Relaxed structures from a DFT study of gaseous Rh(acac)(cod); name: (acetylacetonato)(1,5-cyclooctadiene)rhodium

They can include metastable forms and fragments. An ion may have rearranged or come apart. Learned potentials proposed many of the starting structures.

The cation of Rh(acac)(cod) (13 C, 19 H, 2 O and 1 Rh atoms, charge +1, doublet), relaxed in ωB97X-D3(BJ):
35
pbc="F F F"
Rh -0.052 0.017 0.001
C 3.775 0.511 1.836
C 2.722 -0.047 0.92
O 1.562 0.491 1.06
C 3.043 -1.067 0.014
C 2.162 -1.667 -0.897
C 2.644 -2.759 -1.809
O 0.92 -1.366 -1.044
H 3.873 1.592 1.652
H 4.748 0.026 1.695
H 3.448 0.385 2.879
H 4.071 -1.426 0.017
H 3.702 -2.998 -1.649
H 2.491 -2.447 -2.854
H 2.034 -3.661 -1.644
C -2.104 2.282 -0.457
C -1.952 1.502 -1.775
C -1.563 0.05 -1.595
C -2.015 -0.806 -0.605
C -3.073 -0.468 0.433
C -2.479 0.051 1.756
C -1.266 0.94 1.584
C -1.076 1.888 0.593
H -1.988 3.355 -0.665
H -3.113 2.164 -0.039
H -1.178 1.979 -2.397
H -2.883 1.555 -2.367
H -1.027 -0.409 -2.434
H -1.773 -1.868 -0.736
H -3.783 0.253 0.007
H -3.655 -1.378 0.64
H -2.179 -0.803 2.383
H -3.245 0.593 2.338
H -0.568 0.966 2.429
H -0.225 2.567 0.729

The anion of Rh(acac)(cod) (13 C, 19 H, 2 O and 1 Rh atoms, charge -1, doublet), relaxed in ωB97X-D3(BJ):
35
pbc="F F F"
Rh -0.17 0.057 -0.004
C 2.994 -2.501 -1.967
C 2.338 -1.538 -0.98
O 1.131 -1.284 -1.205
C 3.146 -1.034 0.072
C 2.752 -0.135 1.096
C 3.81 0.267 2.121
O 1.622 0.382 1.266
H 2.441 -3.454 -1.953
H 4.054 -2.693 -1.745
H 2.904 -2.084 -2.983
H 4.184 -1.375 0.096
H 4.785 -0.212 1.948
H 3.448 0.002 3.128
H 3.933 1.361 2.095
C -2.266 2.106 0.729
C -1.812 2.486 -0.699
C -1.138 1.33 -1.421
C -1.662 -0.003 -1.411
C -3.041 -0.364 -0.849
C -2.958 -0.92 0.591
C -1.761 -0.378 1.355
C -1.393 1.007 1.342
H -2.236 3.004 1.373
H -3.322 1.789 0.724
H -1.077 3.308 -0.632
H -2.673 2.895 -1.273
H -0.494 1.622 -2.263
H -1.326 -0.653 -2.234
H -3.703 0.517 -0.883
H -3.521 -1.114 -1.504
H -2.851 -2.018 0.543
H -3.917 -0.731 1.123
H -1.449 -0.982 2.219
H -0.771 1.342 2.186
